Relaxed structures from a DFT study of the reaction O-H* + SiMe3(OMe) + H2O → O-SiMe3* + MeOH + H2O (first ligand exchange) on α-cristobalite SiO2(101) with 4.9 single silanols per nm²

They can include metastable forms and reference structures, such as a clean host or a free molecule. Learned potentials proposed many of the starting structures, and made any amorphous part.

A slab (C4H30O66Si33), relaxed in r2SCAN+rVV10 with the first 40 atoms held:
133
Lattice="12.8567 0 0 -2.0524 12.6918 0 0 0 27.5" pbc="T T F"
H 7.08 2.814 6
H 3.353 5.987 6
H -0.375 9.16 6
H 8.755 12.333 6
H 1.73 0.184 6.474
H 10.859 3.357 6.474
H 7.132 6.53 6.474
H 3.405 9.703 6.474
O 5.86 1.102 7.332
O 2.133 4.275 7.332
O 11.262 7.448 7.332
O 7.535 10.621 7.332
Si 6.589 2.542 7.355
Si 2.862 5.715 7.355
Si -0.866 8.888 7.355
Si 8.264 12.061 7.355
Si 2.254 0.295 7.843
O 9.267 0.518 7.773
Si 11.383 3.467 7.843
O 5.539 3.691 7.773
Si 7.656 6.64 7.843
O 1.812 6.864 7.773
Si 3.929 9.813 7.843
O 10.941 10.037 7.773
O 0 2.816 7.898
O 9.129 5.989 7.898
O 5.402 9.162 7.898
O 1.675 12.335 7.898
Si 5.232 0.017 8.345
O 2.383 1.84 8.29
Si 1.505 3.19 8.345
O 11.512 5.013 8.29
Si 10.634 6.363 8.345
O 7.785 8.186 8.29
Si 6.907 9.536 8.345
O 4.058 11.358 8.29
O 7.806 2.577 8.414
O 4.078 5.75 8.414
O 0.351 8.923 8.414
O 9.481 12.096 8.414
Si 9.111 1.723 8.843
Si 10.776 11.237 8.85
O 10.408 2.682 8.862
Si 5.377 4.891 8.856
O 6.679 5.848 8.864
Si 1.647 8.065 8.853
O 2.955 9.015 8.866
O -0.775 12.189 8.865
O 5.273 0.626 9.838
O 1.539 3.838 9.821
O 10.666 7.017 9.817
O 6.896 10.153 9.839
O 8.962 1.147 10.341
O 1.426 7.494 10.348
O 10.537 10.661 10.339
O 5.191 4.314 10.356
O 0.127 2.137 11.222
O 9.166 5.375 11.201
Si 4.614 0.366 11.287
Si 0.888 3.567 11.266
Si 9.986 6.771 11.252
Si 6.269 9.945 11.311
O 1.764 11.651 11.261
O 5.484 8.527 11.351
O 3.596 1.584 11.598
O -0.153 4.749 11.617
O 8.985 7.985 11.601
O 5.274 11.165 11.666
Si 9.447 1.406 11.861
Si 5.665 4.51 11.894
Si 1.911 7.675 11.882
Si 11.075 10.841 11.855
O -0.319 10.193 11.992
O 7.147 3.912 12.131
O 3.382 7.039 12.07
O 10.905 0.782 12.161
O 9.566 2.979 12.21
O -1.64 12.403 12.243
Si 8.687 4.327 12.344
O 5.766 6.075 12.282
O 2.041 9.226 12.308
O 5.761 0.392 12.43
Si 12.471 1.105 12.367
O 2.052 3.581 12.389
O 11.141 6.745 12.382
Si 4.905 7.437 12.405
O 7.461 9.977 12.405
Si 1.197 10.61 12.378
Si 3.364 2.7 12.747
Si -0.398 5.882 12.749
O 8.372 0.678 12.809
O 4.634 3.7 12.843
O 0.874 6.875 12.836
Si 8.767 9.096 12.76
O 10.045 10.084 12.848
Si 5.088 12.317 12.795
O -0.123 1.775 13.831
O 8.914 5.012 13.809
O 1.318 11.297 13.831
O 4.962 8.031 13.92
H 0.797 1.755 14.134
H 9.823 4.974 14.141
O 3.006 1.959 14.155
O -0.768 5.171 14.169
O 8.443 8.374 14.181
H 3.339 1.059 14.272
H -0.401 4.296 14.341
H 8.722 7.458 14.286
H 5.829 8.262 14.271
O 5.013 11.68 14.278
H 1.909 10.807 14.472
H 7.119 2.255 14.67
H 10.223 2.573 14.785
H 8.573 12.447 14.806
H 5.678 12.049 14.927
H 3.336 9.186 14.965
H 3.838 10.62 15.026
O 3.095 10.052 15.316
H 7.879 10.967 15.508
C 8.06 12.029 15.676
C 7.081 2.159 15.758
C 10.143 2.562 15.873
O 6.799 12.67 15.871
H 6.258 1.485 16.008
H 6.837 3.143 16.165
H 10.025 3.594 16.216
H 11.09 2.188 16.268
Si 8.692 1.547 16.449
H 8.697 12.14 16.557
C 8.657 1.477 18.309
H 7.813 0.883 18.664
H 9.571 1.034 18.71
H 8.565 2.479 18.735

A slab (C4H30O66Si33), relaxed in r2SCAN+rVV10 with the first 40 atoms held:
133
Lattice="12.8567 0 0 -2.0524 12.6918 0 0 0 27.5" pbc="T T F"
H 7.08 2.814 6
H 3.353 5.987 6
H -0.375 9.16 6
H 8.755 12.333 6
H 1.73 0.184 6.474
H 10.859 3.357 6.474
H 7.132 6.53 6.474
H 3.405 9.703 6.474
O 5.86 1.102 7.332
O 2.133 4.275 7.332
O 11.262 7.448 7.332
O 7.535 10.621 7.332
Si 6.589 2.542 7.355
Si 2.862 5.715 7.355
Si -0.866 8.888 7.355
Si 8.264 12.061 7.355
Si 2.254 0.295 7.843
O 9.267 0.518 7.773
Si 11.383 3.467 7.843
O 5.539 3.691 7.773
Si 7.656 6.64 7.843
O 1.812 6.864 7.773
Si 3.929 9.813 7.843
O 10.941 10.037 7.773
O 0 2.816 7.898
O 9.129 5.989 7.898
O 5.402 9.162 7.898
O 1.675 12.335 7.898
Si 5.232 0.017 8.345
O 2.383 1.84 8.29
Si 1.505 3.19 8.345
O 11.512 5.013 8.29
Si 10.634 6.363 8.345
O 7.785 8.186 8.29
Si 6.907 9.536 8.345
O 4.058 11.358 8.29
O 7.806 2.577 8.414
O 4.078 5.75 8.414
O 0.351 8.923 8.414
O 9.481 12.096 8.414
Si 10.771 11.236 8.845
Si 9.109 1.72 8.853
O 10.408 2.678 8.863
Si 5.378 4.893 8.854
O 6.681 5.847 8.863
Si 1.65 8.065 8.855
O 2.953 9.021 8.863
O -0.774 12.183 8.868
O 5.254 0.642 9.836
O 1.534 3.819 9.829
O 10.676 7.005 9.822
O 6.932 10.18 9.824
O 10.473 10.649 10.317
O 8.946 1.151 10.358
O 5.196 4.328 10.357
O 1.469 7.492 10.356
O 9.25 5.298 11.207
O 5.511 8.487 11.229
Si 4.617 0.388 11.297
O 0.144 2.107 11.252
Si 0.895 3.542 11.281
Si 10.016 6.724 11.259
Si 6.293 9.904 11.273
O 1.789 11.662 11.277
O -0.144 4.729 11.634
O 8.975 7.904 11.61
O 3.613 1.594 11.67
O 5.269 11.093 11.653
O -0.341 10.125 11.843
Si 11.051 10.793 11.817
Si 9.442 1.348 11.889
Si 5.689 4.525 11.889
Si 1.943 7.693 11.894
O 10.911 0.736 12.139
O 7.167 3.918 12.11
O 3.424 7.1 12.132
O -1.646 12.345 12.233
O 9.545 2.909 12.289
O 5.8 6.087 12.288
O 2.031 9.251 12.305
Si 1.131 10.6 12.317
O 5.794 0.393 12.412
Si 12.474 1.054 12.376
O 2.057 3.579 12.403
Si 8.712 4.287 12.361
O 11.174 6.739 12.389
Si 4.971 7.468 12.375
O 7.464 9.916 12.388
O 8.388 0.563 12.831
Si 3.383 2.737 12.802
O 4.658 3.734 12.847
Si -0.363 5.878 12.755
O 0.911 6.87 12.834
Si 8.769 9.033 12.754
O 10.058 10.008 12.83
Si 5.078 12.247 12.77
O 8.923 5.009 13.812
O 5.184 8.183 13.828
O 0.975 11.223 13.783
O -0.125 1.699 13.851
H 0.793 1.679 14.159
O 3.038 2.095 14.245
H 9.82 4.956 14.169
O -0.708 5.187 14.192
H 6.087 8.155 14.175
O 8.423 8.314 14.174
O 4.852 11.578 14.244
H 1.619 11.814 14.23
H 8.727 7.405 14.284
H 4.898 10.615 14.296
H -0.315 4.325 14.368
H -0.443 9.174 14.645
H 3.654 1.463 14.665
H 2.643 9.417 15.005
H 3.374 12.405 15.223
O 4.527 0.051 15.366
H -0.408 7.721 15.649
C -0.491 8.812 15.672
H -0.861 11.732 15.666
H 2.781 8.055 16.112
C 2.565 9.125 16.054
H 11.375 9.054 16.068
H 2.043 12.183 16.052
H 3.344 9.645 16.619
Si 0.875 9.509 16.729
C -0.425 11.892 16.656
H 1.833 0.264 16.786
O 0.807 11.186 16.783
H -1.139 11.582 17.423
H 0.739 7.785 18.498
C 0.694 8.877 18.474
H -0.263 9.174 18.909
H 1.487 9.259 19.12

A slab (C4H30O66Si33), relaxed in r2SCAN+rVV10 with the first 40 atoms held:
133
Lattice="12.8567 0 0 -2.0524 12.6918 0 0 0 27.5" pbc="T T F"
H 7.08 2.814 6
H 3.353 5.987 6
H -0.375 9.16 6
H 8.755 12.333 6
H 1.73 0.184 6.474
H 10.859 3.357 6.474
H 7.132 6.53 6.474
H 3.405 9.703 6.474
O 5.86 1.102 7.332
O 2.133 4.275 7.332
O 11.262 7.448 7.332
O 7.535 10.621 7.332
Si 6.589 2.542 7.355
Si 2.862 5.715 7.355
Si -0.866 8.888 7.355
Si 8.264 12.061 7.355
Si 2.254 0.295 7.843
O 9.267 0.518 7.773
Si 11.383 3.467 7.843
O 5.539 3.691 7.773
Si 7.656 6.64 7.843
O 1.812 6.864 7.773
Si 3.929 9.813 7.843
O 10.941 10.037 7.773
O 0 2.816 7.898
O 9.129 5.989 7.898
O 5.402 9.162 7.898
O 1.675 12.335 7.898
Si 5.232 0.017 8.345
O 2.383 1.84 8.29
Si 1.505 3.19 8.345
O 11.512 5.013 8.29
Si 10.634 6.363 8.345
O 7.785 8.186 8.29
Si 6.907 9.536 8.345
O 4.058 11.358 8.29
O 7.806 2.577 8.414
O 4.078 5.75 8.414
O 0.351 8.923 8.414
O 9.481 12.096 8.414
Si 9.108 1.721 8.85
Si 1.648 8.065 8.847
O 10.408 2.678 8.861
Si 5.377 4.892 8.855
O 6.679 5.848 8.864
O 2.954 9.015 8.867
Si 10.777 11.238 8.851
O -0.774 12.189 8.865
O 5.282 0.639 9.832
O 1.538 3.826 9.826
O 10.676 7.007 9.821
O 6.893 10.152 9.842
O 8.94 1.152 10.348
O 1.422 7.478 10.335
O 10.548 10.668 10.344
O 5.184 4.324 10.356
O 0.124 2.112 11.222
O 9.199 5.333 11.196
O 1.764 11.644 11.197
Si 4.62 0.36 11.274
Si 0.884 3.54 11.267
Si 9.997 6.74 11.253
O 5.49 8.504 11.332
Si 6.274 9.927 11.317
O 3.591 1.566 11.599
O -0.157 4.724 11.618
O 8.982 7.942 11.598
O 5.273 11.127 11.706
Si 9.421 1.375 11.879
Si 5.665 4.503 11.893
Si 1.914 7.659 11.862
Si 11.068 10.84 11.867
O -0.316 10.206 12.018
O 10.888 0.752 12.129
O 7.147 3.909 12.111
O 3.383 7.025 12.057
O 9.552 2.945 12.249
Si 8.689 4.303 12.346
O 5.764 6.065 12.307
O 2.045 9.215 12.272
Si 1.218 10.607 12.321
O -1.656 12.396 12.282
O 5.749 0.362 12.428
Si 12.439 1.096 12.373
O 2.047 3.561 12.392
O 11.152 6.727 12.386
Si 4.905 7.427 12.39
O 7.467 9.924 12.409
Si 3.364 2.686 12.746
Si -0.388 5.861 12.746
O 8.355 0.634 12.821
O 4.631 3.688 12.835
O 0.881 6.862 12.822
Si 8.777 9.05 12.764
O 10.053 10.042 12.842
Si 5.069 12.283 12.841
O -0.181 1.803 13.826
O 8.896 5.025 13.798
O 1.418 11.309 13.769
O 4.942 8.054 13.901
H 0.722 1.744 14.167
O 3.017 1.951 14.16
H 9.788 4.963 14.166
O -0.714 5.161 14.181
H 8.669 7.36 14.22
O 8.502 8.31 14.185
H 3.391 1.071 14.287
H -0.401 4.258 14.305
H 5.804 8.304 14.255
H 2.052 10.815 14.341
O 5.021 11.718 14.34
H -0.404 8.787 14.73
H 4.311 11.159 14.692
H 3.566 9.096 14.831
H -0.849 11.728 14.911
O 3.157 9.87 15.251
H 0.624 7.571 15.52
H 10.755 10.722 15.647
C -0.026 8.428 15.693
H 2.394 9.569 15.794
C -1.31 11.445 15.86
H -0.873 8.103 16.305
H -1.789 12.332 16.282
O 0.729 9.443 16.352
H 1.803 12.312 16.398
Si -0.032 10.773 17.034
C 1.349 11.979 17.334
H 3.037 0.174 17.858
H 2.139 11.535 17.944
H 11.285 9.456 18.468
C -0.832 10.244 18.631
H -1.354 11.082 19.099
H -0.093 9.869 19.341

A slab (C4H30O66Si33), relaxed in r2SCAN+rVV10 with the first 40 atoms held:
133
Lattice="12.8567 0 0 -2.0524 12.6918 0 0 0 27.5" pbc="T T F"
H 7.08 2.814 6
H 3.353 5.987 6
H -0.375 9.16 6
H 8.755 12.333 6
H 1.73 0.184 6.474
H 10.859 3.357 6.474
H 7.132 6.53 6.474
H 3.405 9.703 6.474
O 5.86 1.102 7.332
O 2.133 4.275 7.332
O 11.262 7.448 7.332
O 7.535 10.621 7.332
Si 6.589 2.542 7.355
Si 2.862 5.715 7.355
Si -0.866 8.888 7.355
Si 8.264 12.061 7.355
Si 2.254 0.294 7.843
O 9.266 0.518 7.774
Si 11.383 3.467 7.843
O 5.539 3.691 7.774
Si 7.656 6.64 7.843
O 1.812 6.864 7.774
Si 3.929 9.813 7.843
O 10.942 10.037 7.774
O 0 2.816 7.898
O 9.129 5.989 7.898
O 5.402 9.162 7.898
O 1.675 12.335 7.898
Si 5.232 0.017 8.345
O 2.383 1.84 8.29
Si 1.505 3.19 8.345
O 11.512 5.013 8.29
Si 10.634 6.363 8.345
O 7.785 8.186 8.29
Si 6.907 9.536 8.345
O 4.058 11.358 8.29
O 7.806 2.577 8.414
O 4.078 5.75 8.414
O 0.351 8.923 8.414
O 9.48 12.096 8.414
Si 1.65 8.063 8.849
Si 9.11 1.721 8.852
O 10.408 2.679 8.863
Si 5.378 4.892 8.855
O 6.68 5.849 8.862
O 2.95 9.022 8.866
Si 10.776 11.238 8.85
O -0.773 12.187 8.867
O 5.218 0.626 9.844
O 1.542 3.846 9.812
O 10.673 7.011 9.821
O 6.916 10.188 9.82
O 1.457 7.459 10.336
O 10.536 10.667 10.343
O 8.954 1.154 10.358
O 5.201 4.328 10.359
O 0.172 2.123 11.233
O 9.205 5.346 11.212
O 5.466 8.54 11.249
Si 4.611 0.444 11.33
Si 0.893 3.575 11.256
Si 10.001 6.754 11.258
Si 6.264 9.949 11.272
O 1.752 11.732 11.403
O -0.177 4.745 11.578
O 8.986 7.96 11.597
O 5.26 11.155 11.646
O 3.623 1.67 11.681
Si 9.455 1.385 11.883
Si 5.688 4.553 11.89
Si 1.936 7.661 11.867
Si 11.064 10.832 11.862
O -0.329 10.173 12
O 10.929 0.784 12.138
O 7.156 3.93 12.134
O 3.415 7.062 12.112
O 5.822 6.126 12.245
O 2.048 9.225 12.242
O 9.556 2.953 12.253
O -1.642 12.385 12.281
O 5.823 0.473 12.401
Si 12.489 1.105 12.383
O 2.049 3.664 12.373
Si 8.701 4.316 12.364
O 11.157 6.743 12.394
Si 4.951 7.478 12.365
O 7.445 9.958 12.376
Si 1.187 10.586 12.392
Si -0.38 5.866 12.729
Si 8.745 9.076 12.744
O 8.409 0.613 12.838
Si 3.361 2.814 12.812
O 0.891 6.866 12.817
O 10.036 10.05 12.846
Si 5.09 12.308 12.774
O 4.641 3.808 12.866
O -0.112 1.8 13.835
O 8.925 5.017 13.821
O 5.118 8.157 13.841
O 1.318 11.121 13.913
H 0.805 1.789 14.154
O 2.967 2.196 14.243
H 9.826 4.969 14.169
O -0.691 5.132 14.152
H 6.024 8.194 14.179
O 8.364 8.351 14.152
H -0.362 4.231 14.254
H 8.715 7.465 14.301
H 4.73 10.718 14.306
O 4.906 11.663 14.255
H 1.156 10.43 14.617
H 3.601 1.597 14.726
H 11.12 8.02 14.818
H 2.075 12.359 14.871
H 2.634 8.409 15.07
H -1.481 11.085 15.068
H 5.418 0.345 15.323
O 4.461 0.404 15.422
H 1.359 7.273 15.547
O 0.897 9.302 15.697
C 1.834 8.228 15.788
C 11.239 7.929 15.9
H 11.67 6.948 16.11
C -1.275 10.985 16.136
H 10.245 7.967 16.352
H -0.595 11.788 16.426
Si -0.559 9.321 16.534
H 10.637 11.136 16.665
H 2.264 8.182 16.792
C -0.207 9.118 18.351
H 0.24 8.146 18.574
H 0.472 9.894 18.712
H -1.131 9.19 18.93

A slab (C3H24O64Si33), relaxed in r2SCAN+rVV10 with the first 40 atoms held:
124
Lattice="12.8567 0 0 -2.0524 12.6918 0 0 0 27.5" pbc="T T F"
H 7.08 2.814 6
H 3.353 5.987 6
H -0.375 9.16 6
H 8.755 12.333 6
H 1.73 0.184 6.474
H 10.859 3.357 6.474
H 7.132 6.53 6.474
H 3.405 9.703 6.474
O 5.86 1.102 7.332
O 2.133 4.275 7.332
O 11.262 7.448 7.332
O 7.535 10.621 7.332
Si 6.589 2.542 7.355
Si 2.862 5.715 7.355
Si -0.866 8.888 7.355
Si 8.264 12.061 7.355
Si 2.254 0.295 7.843
O 9.267 0.518 7.773
Si 11.383 3.467 7.843
O 5.539 3.691 7.773
Si 7.656 6.64 7.843
O 1.812 6.864 7.773
Si 3.929 9.813 7.843
O 10.941 10.037 7.773
O 0 2.816 7.898
O 9.129 5.989 7.898
O 5.402 9.162 7.898
O 1.675 12.335 7.898
Si 5.232 0.017 8.345
O 2.383 1.84 8.29
Si 1.505 3.19 8.345
O 11.512 5.013 8.29
Si 10.634 6.363 8.345
O 7.785 8.186 8.29
Si 6.907 9.536 8.345
O 4.058 11.358 8.29
O 7.806 2.577 8.414
O 4.078 5.75 8.414
O 0.351 8.923 8.414
O 9.481 12.096 8.414
Si 10.774 11.238 8.847
Si 9.108 1.721 8.852
O 10.409 2.678 8.863
Si 5.378 4.893 8.855
O 6.681 5.847 8.863
Si 1.649 8.066 8.855
O 2.953 9.019 8.864
O -0.773 12.187 8.867
O 5.256 0.614 9.845
O 1.532 3.829 9.824
O 10.671 7.009 9.82
O 6.927 10.174 9.825
O 10.517 10.668 10.335
O 8.94 1.157 10.355
O 5.19 4.332 10.36
O 1.449 7.506 10.359
O 0.136 2.113 11.235
O 9.211 5.329 11.206
O 5.471 8.513 11.24
Si 4.619 0.381 11.307
Si 0.877 3.554 11.266
Si 9.995 6.745 11.254
Si 6.264 9.928 11.27
O 1.758 11.67 11.327
O 3.613 1.607 11.624
O -0.172 4.732 11.611
O 8.97 7.941 11.593
O 5.256 11.138 11.618
Si 9.419 1.371 11.889
Si 5.671 4.54 11.895
Si 1.918 7.684 11.899
Si 11.04 10.829 11.854
O -0.35 10.174 11.976
O 10.893 0.762 12.14
O 7.145 3.933 12.13
O 3.399 7.087 12.118
O 9.532 2.937 12.271
O 5.778 6.104 12.286
O 2.007 9.234 12.347
O -1.665 12.381 12.281
O 5.778 0.397 12.434
Si 12.448 1.092 12.38
O 2.042 3.596 12.387
Si 8.692 4.31 12.363
O 11.153 6.747 12.385
Si 4.938 7.48 12.375
O 7.429 9.925 12.391
Si 1.151 10.608 12.39
Si -0.395 5.868 12.746
Si 8.74 9.053 12.749
O 8.364 0.601 12.831
Si 3.367 2.741 12.752
O 4.628 3.747 12.846
O 0.886 6.852 12.831
O 10.016 10.048 12.835
Si 5.075 12.254 12.786
O -0.163 1.782 13.838
O 8.914 5.03 13.812
O 5.109 8.183 13.838
O 1.207 11.273 13.857
H 0.754 1.778 14.149
O 3.01 2.027 14.175
H 9.811 4.974 14.168
O -0.748 5.16 14.17
H 6.006 8.202 14.197
O 8.416 8.317 14.163
O 4.953 11.553 14.237
H 3.404 1.163 14.335
H -0.398 4.275 14.321
H 8.698 7.399 14.255
H 4.774 10.607 14.261
H 0.139 8.457 14.737
H -1.243 9.553 14.849
C -0.291 9.282 15.31
Si 0.881 10.724 15.406
H 2.937 9.38 15.638
H -0.813 12.48 15.796
C 2.491 10.219 16.18
H 3.208 11.043 16.179
H -0.504 8.906 16.314
C 0.095 12.15 16.307
H 2.814 0.317 16.411
H 2.343 9.901 17.215
H -0.193 11.845 17.316

A slab (C3H24O64Si33), relaxed in r2SCAN+rVV10 with the first 40 atoms held:
124
Lattice="12.8567 0 0 -2.0524 12.6918 0 0 0 27.5" pbc="T T F"
H 7.08 2.814 6
H 3.353 5.987 6
H -0.375 9.16 6
H 8.755 12.333 6
H 1.73 0.184 6.474
H 10.859 3.357 6.474
H 7.132 6.53 6.474
H 3.405 9.703 6.474
O 5.86 1.102 7.332
O 2.133 4.275 7.332
O 11.262 7.448 7.332
O 7.535 10.621 7.332
Si 6.589 2.542 7.355
Si 2.862 5.715 7.355
Si -0.866 8.888 7.355
Si 8.264 12.061 7.355
Si 2.254 0.295 7.843
O 9.267 0.518 7.773
Si 11.383 3.467 7.843
O 5.539 3.691 7.773
Si 7.656 6.64 7.843
O 1.812 6.864 7.773
Si 3.929 9.813 7.843
O 10.941 10.037 7.773
O 0 2.816 7.898
O 9.129 5.989 7.898
O 5.402 9.162 7.898
O 1.675 12.335 7.898
Si 5.232 0.017 8.345
O 2.383 1.84 8.29
Si 1.505 3.19 8.345
O 11.512 5.013 8.29
Si 10.634 6.363 8.345
O 7.785 8.186 8.29
Si 6.907 9.536 8.345
O 4.058 11.358 8.29
O 7.806 2.577 8.414
O 4.078 5.75 8.414
O 0.351 8.923 8.414
O 9.481 12.096 8.414
Si 9.107 1.722 8.849
O 10.408 2.677 8.863
Si 5.377 4.89 8.852
O 6.679 5.848 8.863
Si 1.65 8.064 8.854
O 2.952 9.02 8.864
Si 10.78 11.238 8.854
O -0.774 12.194 8.864
O 5.253 0.66 9.821
O 1.526 3.832 9.823
O 10.662 7.012 9.819
O 6.894 10.166 9.833
O 5.189 4.295 10.342
O 8.929 1.157 10.351
O 1.456 7.493 10.354
O 10.588 10.677 10.359
O 0.053 2.184 11.239
O 9.149 5.388 11.219
O 1.727 11.694 11.232
Si 4.567 0.42 11.255
Si 0.846 3.598 11.261
Si 9.966 6.787 11.25
O 5.431 8.559 11.315
Si 6.234 9.965 11.292
O 3.545 1.63 11.572
O -0.169 4.81 11.583
O 8.969 8.014 11.566
O 5.248 11.201 11.625
Si 9.389 1.408 11.883
Si 5.647 4.527 11.879
Si 1.915 7.702 11.895
Si 11.05 10.892 11.897
O 10.847 0.783 12.173
O 9.522 2.98 12.229
O 7.121 3.928 12.15
O 5.759 6.099 12.214
O 3.378 7.083 12.156
O -0.335 10.287 12.152
O 2.032 9.27 12.265
O -1.693 12.459 12.274
O 5.713 0.447 12.393
Si 12.399 1.152 12.388
O 2 3.61 12.395
Si 8.663 4.34 12.362
O 11.115 6.781 12.39
Si 4.923 7.468 12.409
O 7.416 9.982 12.398
Si 1.216 10.655 12.373
Si 3.325 2.742 12.732
Si -0.415 5.922 12.738
Si 8.731 9.109 12.739
O 8.312 0.67 12.834
O 4.593 3.741 12.825
O 0.847 6.928 12.835
O 9.999 10.109 12.846
Si 5.013 12.328 12.768
O -0.217 1.846 13.846
O 8.9 5.029 13.823
O 1.458 11.349 13.833
O 5.123 8.046 13.91
O 2.992 1.992 14.141
O -0.765 5.18 14.146
O 8.399 8.346 14.139
H 3.318 1.09 14.242
H 0.691 1.808 14.176
H 9.809 4.995 14.152
H 8.702 7.435 14.234
H 6.034 8.186 14.198
H 2.351 11.246 14.188
O 4.772 11.646 14.201
H -0.413 4.293 14.28
H 7.722 12.031 14.929
H 7.437 10.358 15.421
H 7.622 1.524 15.729
C 7.231 11.4 15.674
Si 5.407 11.748 15.743
H 4.6 9.484 16.278
C 7.131 0.781 16.362
H 6.061 1.004 16.368
H 7.699 11.603 16.64
C 4.492 10.471 16.733
H 3.424 10.696 16.791
H 7.502 0.917 17.38
H 4.871 10.416 17.756

A slab (C3H24O64Si33), relaxed in r2SCAN+rVV10 with the first 40 atoms held:
124
Lattice="12.8567 0 0 -2.0524 12.6918 0 0 0 27.5" pbc="T T F"
H 7.08 2.814 6
H 3.353 5.987 6
H -0.375 9.16 6
H 8.755 12.333 6
H 1.73 0.184 6.474
H 10.859 3.357 6.474
H 7.132 6.53 6.474
H 3.405 9.703 6.474
O 5.86 1.102 7.332
O 2.133 4.275 7.332
O 11.262 7.448 7.332
O 7.535 10.621 7.332
Si 6.589 2.542 7.355
Si 2.862 5.715 7.355
Si -0.866 8.888 7.355
Si 8.264 12.061 7.355
Si 2.254 0.295 7.843
O 9.267 0.518 7.773
Si 11.383 3.467 7.843
O 5.539 3.691 7.773
Si 7.656 6.64 7.843
O 1.812 6.864 7.773
Si 3.929 9.813 7.843
O 10.941 10.037 7.773
O 0 2.816 7.898
O 9.129 5.989 7.898
O 5.402 9.162 7.898
O 1.675 12.335 7.898
Si 5.232 0.017 8.345
O 2.383 1.84 8.29
Si 1.505 3.19 8.345
O 11.512 5.013 8.29
Si 10.634 6.363 8.345
O 7.785 8.186 8.29
Si 6.907 9.536 8.345
O 4.058 11.358 8.29
O 7.806 2.577 8.414
O 4.078 5.75 8.414
O 0.351 8.923 8.414
O 9.481 12.096 8.414
Si 9.108 1.721 8.848
O 10.408 2.678 8.862
Si 5.378 4.89 8.853
O 6.679 5.848 8.863
Si 1.649 8.065 8.853
O 2.953 9.018 8.865
Si 10.78 11.238 8.852
O -0.774 12.193 8.864
O 5.261 0.653 9.825
O 1.532 3.833 9.823
O 10.655 7.011 9.821
O 6.898 10.161 9.835
O 8.934 1.145 10.345
O 5.192 4.297 10.345
O 1.437 7.494 10.349
O 10.584 10.671 10.353
O 0.077 2.168 11.233
O 9.166 5.376 11.229
O 1.76 11.668 11.233
Si 4.59 0.398 11.264
Si 0.861 3.585 11.263
Si 9.976 6.777 11.26
O 5.469 8.533 11.324
Si 6.253 9.949 11.299
O 3.559 1.6 11.589
O -0.16 4.79 11.597
O 8.977 7.996 11.599
O 5.252 11.171 11.641
Si 9.41 1.39 11.872
Si 5.662 4.512 11.882
Si 1.924 7.683 11.883
Si 11.069 10.88 11.885
O 10.87 0.764 12.149
O 7.137 3.908 12.136
O 3.389 7.05 12.092
O -0.318 10.261 12.113
O 9.542 2.961 12.219
O 5.772 6.079 12.239
O 2.052 9.246 12.275
O -1.663 12.445 12.263
O 5.735 0.424 12.404
Si 12.419 1.134 12.378
O 2.021 3.597 12.391
Si 8.678 4.317 12.362
O 11.135 6.772 12.389
Si 4.922 7.444 12.4
O 7.437 9.982 12.402
Si 1.228 10.629 12.364
Si 3.34 2.724 12.738
Si -0.4 5.909 12.744
O 8.336 0.649 12.821
O 4.613 3.716 12.827
O 0.869 6.907 12.836
Si 8.751 9.11 12.756
O 10.023 10.106 12.844
Si 5.04 12.308 12.777
O -0.206 1.822 13.839
O 8.907 4.987 13.832
O 1.432 11.326 13.829
O 5.036 8.027 13.906
H 0.701 1.786 14.174
O 3 1.987 14.153
H 9.816 4.956 14.162
O -0.754 5.181 14.158
H 5.914 8.244 14.239
O 8.426 8.392 14.178
H 2.311 11.225 14.215
O 4.827 11.632 14.215
H 3.318 1.083 14.26
H -0.386 4.304 14.309
H 8.733 7.489 14.308
H 9.445 0.195 15.524
H 8.16 1.392 15.683
Si 5.2 11.78 15.83
H 6.763 9.865 15.885
C 8.52 0.43 16.054
H 5.106 9.349 16.243
H 5.242 0.459 16.279
C 5.843 10.137 16.41
H 2.849 11.438 16.573
C 3.603 12.222 16.682
H 8.763 0.55 17.113
H 6.071 10.162 17.478
H 3.754 12.374 17.754
